Relaxed structures: P4/nmm ZrS(001) on R-3m NaLuS2(10-14)

5 cells of ZrS(001) on 2 of NaLuS2(10-14), with [2-10] along [1-210]; the film is strained by −1.4% and −3.8% in the plane and +3.7% along its normal. The learned potential PET-MAD placed the film on the substrate, for up to three pairs of terminations. DFT then relaxed up to 6 Å on each side of the interface, with the rest of the substrate held and the rest of the film rigid, and the same atoms of each slab alone.

The interface (14 Lu, 14 Na, 58 S and 30 Zr atoms), relaxed in r2SCAN+rVV10:
116
Lattice="7.7297 0 0 0 7.9165 0 0 0 48" pbc="T T F"
S 1.936 6.633 6.512
S 5.801 6.633 6.512
Na 0.004 4.527 6.629
Na 3.869 4.527 6.629
S 1.935 2.329 6.74
S 5.8 2.329 6.74
Lu 0.002 0.44 6.84
Lu 3.867 0.44 6.84
S 0.001 0.579 9.41
S 3.866 0.579 9.41
Lu 1.933 2.466 9.413
Lu 5.798 2.466 9.413
Na 1.932 6.378 9.393
Na 5.797 6.378 9.393
S 0.001 4.301 9.51
S 3.865 4.301 9.51
S 1.932 2.478 12.108
S 5.797 2.478 12.108
Na 0 0.369 12.196
Na 3.865 0.369 12.196
Lu 0 4.328 12.196
Lu 3.865 4.328 12.196
S 1.932 6.177 12.284
S 5.797 6.177 12.284
S 0 4.365 14.872
S 3.865 4.365 14.872
S 0 0.148 15.049
S 3.865 0.148 15.049
Na 1.932 2.256 14.961
Na 5.797 2.256 14.961
Lu 1.932 6.214 14.961
Lu 5.797 6.214 14.961
S 1.932 6.252 17.637
S 5.797 6.252 17.637
Lu 0 0.185 17.725
Lu 3.865 0.185 17.725
Na 0 4.143 17.725
Na 3.865 4.143 17.725
S 1.932 2.034 17.813
S 5.797 2.034 17.813
S 0.002 0.201 20.398
S 3.863 0.209 20.396
Lu 5.807 2.043 20.499
Lu 1.924 2.054 20.489
Na 1.927 6.01 20.488
Na 5.79 6.02 20.497
S 3.882 3.901 20.593
S 7.711 3.915 20.572
S 5.836 2.073 23.141
S 1.918 2.104 23.151
Lu 3.84 3.904 23.206
Lu 0.014 3.986 23.216
Na 3.832 7.817 23.227
S 1.91 5.748 23.26
Na 7.714 7.87 23.304
S 5.708 5.65 23.722
S 4.612 2.888 26.139
S 0.134 4.415 26.064
S 6.248 7.744 26.239
S 1.575 1.284 26.33
S 3.12 6.077 26.306
Zr 5.509 5.305 26.614
Zr 3.901 0.489 27.034
Zr 6.964 2.166 26.97
Zr 2.36 3.688 27.019
Zr 0.773 6.798 26.963
Zr 1.67 1.355 29.03
Zr 4.747 2.966 28.966
Zr 0.09 4.504 28.984
Zr 3.24 6.093 28.992
Zr 6.306 7.662 28.969
S 7.049 2.124 29.642
S 0.902 6.876 29.643
S 3.993 0.566 29.684
S 2.418 3.733 29.685
S 5.525 5.308 29.759
S 1.649 1.341 31.907
S 4.741 2.925 31.907
S 0.103 4.508 31.907
S 3.195 6.091 31.907
S 6.287 7.675 31.907
Zr 3.969 0.55 32.633
Zr 7.06 2.134 32.633
Zr 2.423 3.717 32.633
Zr 5.515 5.3 32.633
Zr 0.877 6.884 32.633
Zr 1.65 1.341 34.65
Zr 4.742 2.924 34.65
Zr 0.104 4.508 34.65
Zr 3.196 6.091 34.65
Zr 6.288 7.674 34.65
S 3.968 0.548 35.377
S 7.06 2.132 35.377
S 2.422 3.715 35.377
S 5.514 5.298 35.377
S 0.876 6.882 35.377
S 1.647 1.335 37.76
S 4.739 2.918 37.76
S 0.101 4.501 37.76
S 3.193 6.085 37.76
S 6.285 7.668 37.76
Zr 3.966 0.543 38.555
Zr 7.058 2.126 38.555
Zr 2.421 3.709 38.555
Zr 5.513 5.293 38.555
Zr 0.875 6.876 38.555
Zr 1.648 1.336 40.469
Zr 4.74 2.919 40.469
Zr 0.102 4.502 40.469
Zr 3.194 6.086 40.469
Zr 6.286 7.669 40.469
S 3.965 0.543 41.251
S 7.057 2.126 41.251
S 2.419 3.709 41.251
S 5.511 5.293 41.251
S 0.873 6.876 41.251

The strained slab of P4/nmm ZrS(001) alone (30 S and 30 Zr atoms), relaxed in r2SCAN+rVV10:
60
Lattice="7.7297 0 0 0 7.9165 0 0 0 28.8" pbc="T T F"
S 1.756 1.145 6.946
S 4.848 2.728 6.946
S 0.21 4.312 6.946
S 3.302 5.895 6.946
S 6.393 7.478 6.946
Zr 4.075 0.353 7.745
Zr 7.167 1.937 7.745
Zr 2.529 3.52 7.745
Zr 5.621 5.103 7.745
Zr 0.983 6.687 7.745
Zr 1.751 1.144 9.762
Zr 4.843 2.728 9.762
Zr 0.205 4.311 9.762
Zr 3.297 5.894 9.762
Zr 6.389 7.478 9.762
S 4.071 0.353 10.446
S 7.163 1.936 10.446
S 2.525 3.52 10.446
S 5.617 5.103 10.446
S 0.979 6.686 10.446
S 1.754 1.147 12.663
S 4.845 2.73 12.663
S 0.208 4.314 12.663
S 3.3 5.897 12.663
S 6.391 7.48 12.663
Zr 4.073 0.356 13.389
Zr 7.165 1.939 13.389
Zr 2.527 3.523 13.389
Zr 5.619 5.106 13.389
Zr 0.981 6.689 13.389
Zr 1.755 1.146 15.406
Zr 4.847 2.73 15.406
Zr 0.209 4.313 15.406
Zr 3.301 5.896 15.406
Zr 6.393 7.48 15.406
S 4.073 0.354 16.133
S 7.165 1.937 16.133
S 2.527 3.52 16.133
S 5.619 5.104 16.133
S 0.981 6.687 16.133
S 1.752 1.14 18.516
S 4.843 2.723 18.516
S 0.206 4.307 18.516
S 3.297 5.89 18.516
S 6.389 7.473 18.516
Zr 4.071 0.348 19.311
Zr 7.163 1.932 19.311
Zr 2.525 3.515 19.311
Zr 5.617 5.098 19.311
Zr 0.979 6.682 19.311
Zr 1.752 1.141 21.225
Zr 4.844 2.724 21.225
Zr 0.207 4.308 21.225
Zr 3.298 5.891 21.225
Zr 6.39 7.475 21.225
S 4.069 0.348 22.008
S 7.161 1.932 22.008
S 2.523 3.515 22.008
S 5.615 5.098 22.008
S 0.978 6.681 22.008
